Relaxed structures: amorphous Hf54La32Ti14 oxide

A learned potential made each cell by melting and quenching, and DFT then relaxed it at 0 K.

A cell of the glass, with its volume free (Hf19La12O66Ti5), relaxed in r2SCAN+rVV10:
102
Lattice="11.2371 0 0 0 11.2371 0 0 0 11.2371" pbc="T T T"
La 6.878 8.087 0.013
O 8.089 3.394 0.25
O 0.871 11.024 0.41
Ti 5.321 1.605 0.597
La 0.909 5.048 0.744
O 10.867 8.618 0.688
Hf 3.306 7.813 1.042
O 7.111 1.036 1.26
O 9.241 10.891 1.437
O 3.932 0.703 1.501
O 2.345 3.451 1.543
La 4.491 4.768 1.532
Hf 11.06 10.289 1.896
O 5.672 2.848 2.078
Hf 7.628 2.988 2.145
O 5.145 7.255 2.067
O 5.902 9.917 2.05
La 9.608 7.092 2.219
O 2.118 6.652 2.293
O 7.819 8.615 2.498
O 10.695 5.25 2.656
O 2.923 9.143 2.714
Hf 7.63 10.943 2.754
O 7.541 4.765 3.03
Hf 4.338 10.647 3.12
O 0.422 0.432 3.265
O 8.587 1.706 3.319
Ti 6.149 8.19 3.27
O 0.025 8.729 3.309
La 2.018 2.186 3.388
O 4.586 5.008 3.826
O 5.945 0.555 3.945
Hf 1.787 7.773 3.941
O 9.13 10.503 4.134
O 0.094 2.785 4.41
Hf 10.134 1.173 4.502
O 5.163 9.206 4.473
O 3.34 0.484 4.559
O 6.842 7.132 4.617
Hf 6.437 5.103 4.707
O 9.558 7.297 4.797
O 1.394 5.941 4.976
La 10.514 4.836 5.115
O 3.378 7.457 5.164
Hf 10.299 9.183 5.208
O 3.119 3.217 5.353
O 6.095 3.246 5.399
Hf 3.374 5.356 5.4
Hf 4.955 1.633 5.455
O 0.983 8.662 5.738
O 8.061 5.083 6.017
O 10.956 11.066 5.951
O 9.384 1.958 6.192
O 5.186 5.923 6.28
Hf 4.9 8.104 6.381
Hf 8.311 7.122 6.467
La 2.091 10.783 6.693
O 6.783 8.484 6.839
O 6.193 1.117 6.906
O 9.229 9.002 6.884
O 3.702 1.442 7.195
O 0.369 3.967 7.217
O 4.165 9.863 7.19
Hf 2.209 3.005 7.312
La 7.636 3.041 7.34
O 2.81 5.053 7.309
O 10.111 6.378 7.281
La 1.134 6.976 7.626
Hf 10.19 0.677 7.687
O 0.926 1.437 7.781
O 8.25 11.179 8.104
O 3.936 7.435 8.174
Ti 7.763 9.436 8.329
Hf 5.196 0.337 8.483
O 1.737 9.231 8.473
O 8.006 7.299 8.622
O 9.469 2.178 8.864
O 6.444 4.13 9.043
O 9.009 4.683 9.044
O 5.917 9.745 8.983
Hf 10.831 3.721 9.072
O 2.596 3.343 9.194
La 4.316 5.166 9.227
O 10.767 7.987 9.226
Ti 9.626 6.589 9.279
Hf 3.691 9.111 9.31
O 10.663 10.942 9.365
O 3.51 11.18 9.547
O 0.159 5.57 9.687
O 6.129 1.106 10.083
O 8.256 9.526 10.118
Hf 0.455 9.452 10.215
Ti 7.57 4.763 10.383
La 8.552 0.634 10.551
La 2.194 1.679 10.824
O 0.244 3.009 10.805
O 4.705 8.322 10.876
O 2.28 8.77 10.877
O 8.78 6.346 11.035
O 4.458 2.944 11.055
O 6.141 5.707 11.067
O 3.141 6.004 11.211

A cell of the glass, with its volume free (Hf19La10O63Ti5), relaxed in r2SCAN+rVV10:
97
Lattice="11.0976 0 0 0 11.0976 0 0 0 11.0976" pbc="T T T"
La 6.692 3.126 0.044
O 3.115 3.315 0.038
Hf 4.572 6.299 0.411
O 6.489 0.958 0.596
O 0.582 6.196 0.643
O 6.412 5.525 0.737
Hf 9.96 7.577 0.805
O 3.335 7.996 0.909
O 9.02 5.845 1.236
La 8.81 0.228 1.272
O 4.98 10.009 1.262
O 2.962 5.483 1.416
La 10.23 3.928 1.465
O 8.612 8.603 1.968
Hf 1.847 7.189 2.08
Hf 5.487 0.721 2.343
O 3.427 1.017 2.31
O 0.195 8.3 2.257
O 5.786 2.828 2.413
La 3.409 3.332 2.481
O 5.121 7.182 2.618
Ti 4.504 8.901 2.65
O 9.345 2.212 2.68
La 7.366 6.485 2.752
O 1.136 3.623 2.864
O 7.353 0.213 3.091
O 10.358 10.766 3.082
La 1.597 10.76 3.183
O 2.805 8.66 3.343
O 1.856 6.161 3.787
Hf 9.56 9.075 3.836
O 5.211 10.02 3.892
O 10.159 4.599 4.02
O 9.436 7.073 4.003
O 7.78 4.236 4.274
O 4.591 4.499 4.288
Ti 0.908 4.704 4.327
O 5.324 1.42 4.507
Hf 9.29 2.768 4.523
Hf 6.042 3.277 4.67
Hf 6.762 0.033 5.037
La 3.909 6.577 5.117
O 7.951 9.435 5.127
O 7.07 6.554 5.177
O 10.915 9.256 5.347
O 2.046 11.086 5.323
O 10.972 2.432 5.531
Hf 8.999 5.785 5.461
O 7.837 1.765 5.57
O 1.888 4.109 5.728
O 0.019 5.888 6.075
O 5.065 8.327 6.195
O 2.131 7.76 6.466
La 0.112 0.404 6.648
Hf 7.004 8.009 6.589
O 6.171 3.725 6.738
O 9.356 4.094 6.696
La 3.613 10.088 6.716
O 9.087 7.321 6.829
Hf 11.066 7.858 6.757
O 5.97 11.024 6.912
Hf 0.432 3.972 7.091
O 3.872 5.646 7.28
Hf 7.899 3.124 7.796
O 6.627 6.598 7.945
Ti 4.812 4.253 8.027
O 10.376 9.636 8.065
O 1.807 10.855 8.113
O 9.228 1.677 8.234
O 0.654 2.347 8.233
O 7.506 9.312 8.155
O 3.735 2.918 8.261
Hf 2.475 6.796 8.262
O 1.311 5.041 8.634
O 0.656 7.668 8.688
Hf 6.615 0.063 8.833
O 6.595 2.051 8.942
O 3.033 8.638 8.98
O 8.028 4.441 9.296
Ti 9.002 9.204 9.288
O 4.769 10.834 9.407
Hf 1.027 9.608 9.515
La 2.555 1.53 9.743
Ti 10.384 1.992 9.717
O 5.373 4.836 9.712
Hf 7.087 6.228 9.753
O 3.18 6.139 10.03
O 0.114 0.501 10.142
O 8.227 10.632 10.081
O 8.615 7.534 10.153
O 5.524 7.724 10.429
O 0.425 3.309 10.647
Hf 4.119 9.327 10.582
Hf 1.82 4.809 10.7
O 10.491 9.141 10.702
O 2.359 10.334 10.883
O 9.082 2.323 11.043

A cell of the glass, with its volume free (Hf19La12O66Ti5), relaxed in r2SCAN+rVV10:
102
Lattice="11.2929 0 0 0 11.2929 0 0 0 11.2929" pbc="T T T"
O 4.583 7.639 0.337
La 6.989 10.117 0.378
Hf 1.157 9.554 0.529
O 8.187 5.041 0.687
O 10.315 10.249 0.698
O 7.982 0.97 0.778
O 7.989 7.863 0.889
O 0.658 7.669 1.151
Ti 0.54 3.302 1.266
O 3.122 10.053 1.343
O 10.046 3.32 1.371
O 1.193 4.982 1.438
O 4.417 4.647 1.53
O 3.437 1.636 1.636
Hf 5.105 2.747 1.966
O 10.289 6.001 2.201
O 2.754 6.915 2.342
Hf 4.133 8.435 2.286
O 6.017 9.086 2.346
O 7.23 3.177 2.618
Hf 8.812 4.668 2.633
Ti 0.734 6.447 2.639
O 0.841 10.134 2.563
O 0.999 2.232 2.678
O 5.81 0.917 2.824
Hf 7.872 1.214 2.754
Hf 10.166 10.339 2.807
O 8.054 10.374 2.778
Hf 7.775 8.092 2.876
O 9.871 1.029 3.202
La 2.595 0.163 3.264
O 9.711 8.388 3.333
Hf 3.764 5.294 3.407
O 7.689 6.159 3.422
O 5.105 6.824 3.398
O 4.372 3.313 3.816
O 1.82 5.233 3.877
O 3.864 9.603 3.934
O 10.054 3.949 4.136
Hf 11.096 2.286 4.36
O 0.198 6.912 4.53
La 5.959 10.405 4.489
O 7.544 1.092 4.925
O 6.973 8.32 4.888
O 10.112 10.186 4.955
O 1.258 0.679 5.141
Hf 6.287 6.416 5.093
Ti 10.384 8.287 5.233
O 4.45 5.487 5.442
La 6 2.906 5.507
O 1.16 3.335 5.479
O 7.273 4.731 5.561
Hf 0.809 5.274 5.66
O 10.233 1.418 6.027
O 4.584 0.677 6.079
O 9.267 7.532 6.352
O 0.491 8.957 6.416
Hf 0.053 10.954 6.456
Hf 8.453 0.84 6.714
La 2.612 2.034 6.681
O 6.866 10.622 6.949
O 2.151 5.782 7.063
O 10.744 5.109 7.17
O 6.083 6.547 7.202
O 7.919 2.548 7.378
O 4.518 3.552 7.4
Hf 4.196 5.662 7.566
Ti 5.244 11.219 7.633
La 8.374 4.929 7.677
O 9.711 10.769 7.765
La 7.681 8.495 7.926
O 1.263 0.269 7.974
O 1.221 2.989 8.178
O 4.146 9.9 8.239
La 1.565 8.146 8.364
O 5.772 1.287 8.615
O 3.745 7.303 8.707
Hf 0.335 4.596 8.903
O 8.359 6.733 9.34
Hf 5.044 3.036 9.415
Hf 1.097 1.536 9.597
O 3.239 1.746 9.594
O 6.795 4.053 9.566
O 4.173 4.899 9.598
O 9.866 4.421 9.659
O 6.124 8.313 9.701
O 0.867 6.283 9.775
Ti 4.388 8.796 9.838
O 8.236 9.946 9.781
O 10.39 1.286 9.916
O 0.003 9.085 9.905
Hf 10.023 10.601 9.925
O 2.513 8.713 10.464
O 0.991 3.263 10.746
O 4.905 10.481 10.701
La 8.515 2.862 10.807
La 6.484 6.211 10.843
O 1.611 0.193 11.04
Hf 3.649 0.604 11.247
La 9.941 6.746 11.165
O 5.299 2.173 11.272
La 2.796 6.112 11.258

A cell of the glass, with its volume free (Hf19La12O66Ti5), relaxed in r2SCAN+rVV10:
102
Lattice="11.3349 0 0 0 11.3349 0 0 0 11.3349" pbc="T T T"
O 4.44 3.158 0.045
O 9.375 4.061 0.302
O 11.146 6.812 0.312
Ti 3.05 2.034 0.406
O 7.446 2.133 0.687
O 3.808 0.472 0.791
Ti 9.251 2.362 0.818
O 11.25 2.109 1.035
O 7.219 7.751 1.364
O 3.853 9.219 1.388
Hf 11.278 11.294 1.542
O 4.106 5.136 1.616
O 9.329 11.314 1.64
O 6.52 10.648 1.772
La 8.821 5.876 1.894
O 2.46 2.714 2.049
Hf 0.449 7.535 2.043
La 4.935 7.345 2.085
La 5.833 3.201 2.177
O 0.595 4.744 2.2
O 0.559 9.511 2.306
Hf 4.676 10.689 2.504
O 2.233 6.906 2.644
O 9.456 2.671 2.702
O 10.068 7.405 2.945
Hf 0.192 2.877 3.006
Hf 2.63 4.911 3.039
O 6.892 5.148 3.036
O 0.626 0.907 3.149
O 5.094 1.33 3.421
La 8.004 9.539 3.365
O 3.045 0.039 3.612
O 5.21 9.138 3.716
O 4.153 3.632 3.827
Ti 3.07 1.833 4.067
O 7.338 0.221 4.357
Hf 9.025 1.435 4.388
O 1.726 3.459 4.376
O 7.471 2.82 4.468
La 1.105 10.442 4.623
O 9.909 10.888 4.552
O 3.51 5.83 4.651
O 10.653 2.556 4.929
Hf 7.211 4.962 5.127
Hf 6.048 1.56 5.244
O 9.143 5.191 5.219
O 6.435 6.852 5.345
O 8.478 8.755 5.53
O 1.744 1.201 5.608
O 4.068 2.058 5.636
La 4.114 7.963 5.63
Hf 4.02 4.282 5.907
O 5.895 3.691 6.167
Hf 0.762 2.877 6.323
O 8.792 1.004 6.449
O 2.871 9.995 6.357
O 1.874 7.481 6.491
O 11.313 9.616 6.534
Hf 9.449 10.281 6.546
O 0.201 4.8 6.588
O 5.658 0.255 6.739
Hf 7.508 7.676 6.977
O 2.558 3.607 7.136
Hf 9.682 5.247 7.177
O 7.572 5.538 7.219
O 4.17 5.974 7.258
La 3.338 0.776 7.464
O 5.598 8.521 7.465
Hf 1.548 9.06 7.658
O 7.97 9.596 7.815
O 9.424 7.171 7.853
La 1.743 5.823 8.031
O 0.05 2.13 8.06
O 8.945 3.55 8.136
Hf 6.183 10.45 8.322
Hf 9.049 1.552 8.37
O 10.168 11.162 8.42
O 1.709 10.879 8.7
Hf 4.855 7.041 8.872
O 3.207 8.191 8.87
O 7.328 0.748 9.02
O 6.866 7.074 9.128
O 0.558 8.07 9.132
O 10.817 5.42 9.185
O 4.462 11.053 9.19
La 7.396 4.708 9.483
O 5.106 4.962 9.492
Hf 0.338 0.695 9.566
Hf 10.232 7.316 9.821
O 6.325 9.405 10.238
O 9.748 1.482 10.401
O 1.813 2.071 10.358
O 2.398 5.197 10.397
O 8.977 8.842 10.634
La 3.135 9.858 10.653
O 8.481 6.312 10.818
Ti 7.412 7.947 10.825
Ti 4.054 5.066 11.011
O 4.682 6.905 11.004
La 0.355 4.237 11.058
O 0.819 10.873 11.169
La 7.691 11.139 11.237

A cell of the glass, with its volume free (Hf19La10O63Ti5), relaxed in r2SCAN+rVV10:
97
Lattice="10.7843 0 0 0 10.7843 0 0 0 10.7843" pbc="T T T"
O 4.302 5.226 0.147
O 1.865 6.79 0.104
O 9.968 8.404 0.078
Hf 0.63 3.9 0.478
O 7.491 9.33 0.633
O 7.73 4.993 0.682
La 7.601 2.658 0.761
O 5.53 1.42 0.988
O 5.097 8.234 0.965
O 1.184 1.822 1.105
O 9.799 10.682 1.134
O 9.894 3.193 1.569
La 5.794 6.066 1.633
O 2.132 4.269 1.68
La 1.974 8.628 1.775
La 3.506 2.217 1.869
Hf 9.031 8.82 1.944
La 5.917 10.23 2.256
Hf 10.438 1.311 2.48
O 7.898 7.148 2.525
O 8.287 1.237 2.685
O 3.396 10.746 2.724
O 6.932 4.142 2.874
La 9.098 5.127 2.861
O 10.593 7.977 2.959
O 3.212 6.646 3.154
O 4.263 3.856 3.532
O 0.521 10.516 3.464
Hf 2.512 4.865 3.598
O 5.583 8.452 3.683
O 8.091 9.503 3.65
O 1.651 2.116 3.842
O 0.469 4.602 3.764
O 6.012 0.721 4.231
O 2.213 8.772 4.174
O 9.9 2.118 4.365
Hf 2.39 0.178 4.478
Hf 7.258 7.598 4.506
Hf 5.989 4.147 4.64
Hf 3.98 7.859 4.648
Hf 8.115 0.979 4.694
O 5.56 6.181 4.728
Hf 0.05 8.857 4.838
Ti 0.457 3.183 5.017
O 8.096 5.725 4.964
O 7.294 2.728 5.305
O 3.665 1.522 5.473
O 2.265 4.585 5.648
O 9.017 7.979 5.688
O 4.123 9.791 5.661
O 9.555 10.43 5.701
O 0.465 7.004 5.786
Ti 5.162 0.502 5.855
O 1.276 10.091 6.04
O 10.068 4.204 6.164
O 7.094 0.174 6.442
O 6.582 8.075 6.421
O 3.551 7.22 6.473
O 5.27 3.986 6.606
Hf 9.394 6.077 6.589
O 1.013 2.355 6.701
Hf 1.88 6.141 6.95
Hf 8.096 9.326 7.043
O 9.352 1.834 7.214
Hf 0.021 0.409 7.283
La 5.588 6.151 7.492
La 3.308 2.822 7.558
O 4.997 1.1 7.727
La 7.197 2.59 7.709
O 7.788 5.165 7.695
Hf 10.478 3.346 8.077
O 0.295 5.383 8.071
La 3.289 9.41 8.087
O 1.975 0.54 8.175
O 9.818 9.652 8.187
O 1.667 7.701 8.339
O 3.177 5.22 8.37
O 9.294 7.057 8.464
O 7.424 9.218 8.908
O 4.442 7.591 9.177
O 10.433 0.935 9.395
O 8.961 3.588 9.394
O 1.195 3.166 9.488
O 5.819 2.952 9.563
Hf 0.207 7.231 9.639
Hf 8.365 5.583 9.673
O 7.528 0.963 9.826
O 5.036 10.103 9.752
Ti 5.242 1.234 9.877
Ti 3.352 6.256 9.91
O 6.722 6.775 9.867
Hf 8.9 10.298 9.989
Hf 1.529 0.838 10.12
O 3.446 1.678 10.172
Ti 6.026 8.542 10.162
O 1.959 9.774 10.554
O 10.29 5.574 10.721

A cell of the glass, with its volume free (Hf19La12O66Ti5), relaxed in r2SCAN+rVV10:
102
Lattice="11.2524 0 0 0 11.2524 0 0 0 11.2524" pbc="T T T"
O 1.387 7.914 0.039
Hf 9.004 9.168 0.083
Hf 5.644 3.221 0.341
O 10.694 4.304 0.666
O 4.881 5.035 0.816
Hf 3.173 8.853 0.859
O 7.364 4.165 1.143
O 5.126 9.298 1.128
O 10.7 9.712 1.125
Hf 2.929 1.381 1.247
O 3.607 6.931 1.215
O 9.151 2.065 1.316
La 11.03 6.571 1.318
O 8.809 7.549 1.324
O 6.499 1.566 1.415
La 6.544 6.682 1.425
O 7.802 10.268 1.37
O 4.206 2.878 1.727
O 1.094 0.553 1.761
Hf 3.046 4.634 1.855
Hf 6.002 10.915 1.883
O 1.904 2.967 2.194
O 4.057 0.18 2.633
O 1.467 5.703 2.625
La 11.002 2.561 2.683
Hf 7.741 2.736 2.728
O 2.395 9.243 2.705
Hf 0.507 10.136 2.789
O 9.149 4.062 3.288
O 10.208 0.085 3.419
O 6.951 7.516 3.485
La 8.561 9.235 3.496
O 4.047 5.24 3.599
O 11.057 8.198 3.568
O 6.079 3.287 3.795
O 6.351 10.445 3.758
La 2.606 7.183 3.979
O 8.275 1.813 4.446
Hf 4.395 10.431 4.42
Ti 4.837 4.067 4.764
O 0.768 10.555 4.822
O 4.384 8.537 4.898
O 11.024 2.232 5.229
O 11.104 5.502 5.182
Ti 10.515 0.414 5.266
Hf 10.825 7.384 5.51
O 8.978 8.063 5.528
O 3.53 2.859 5.603
La 9.101 3.952 5.587
O 8.845 10.825 5.633
O 5.409 0.543 5.729
La 6.559 7.197 5.721
O 3.008 11.226 5.68
O 5.822 4.917 5.97
O 1.407 8.221 6.031
Hf 7.378 0.964 6.086
O 2.83 5.914 6.055
La 1.354 4.063 6.35
Ti 3.99 1.376 6.589
Hf 1.572 10.132 6.683
O 7.635 2.73 6.932
O 11.04 11.017 7.044
O 8.328 5.711 7.138
Ti 3.23 7.226 7.281
O 6.961 8.585 7.474
O 3.307 9.147 7.516
O 10.577 4.272 7.633
O 10.711 7.282 7.611
O 4.927 6.888 7.754
La 9.07 9.519 7.817
O 7.641 0.124 7.862
O 4.928 2.237 7.902
O 2.866 0.72 8.166
La 6.587 4.352 8.3
Ti 9.759 5.671 8.367
O 1.949 3.579 8.549
O 2.429 6.605 8.797
O 1.212 9.687 8.875
Hf 5.841 8.374 9.104
O 5.249 10.363 9.155
Hf 3.46 2.47 9.343
Hf 3.297 10.23 9.282
Hf 0.689 7.72 9.425
O 8.649 4.99 9.701
O 4.586 4.123 9.791
O 0.023 5.783 9.78
O 10.082 8.196 9.942
La 7.042 0.407 9.959
O 10.487 2.501 10.056
O 7.171 2.762 10.145
O 3.834 8.348 10.113
O 7.387 9.026 10.123
O 9.324 10.862 10.102
Hf 0.72 3.915 10.199
O 5.84 6.637 10.243
Hf 3.869 6.136 10.496
La 0.149 0.273 10.627
O 4.499 1.506 10.826
O 1.909 2.135 10.766
Hf 8.969 3.457 11.07
O 2.298 4.872 11.185
O 2.678 10.684 11.176
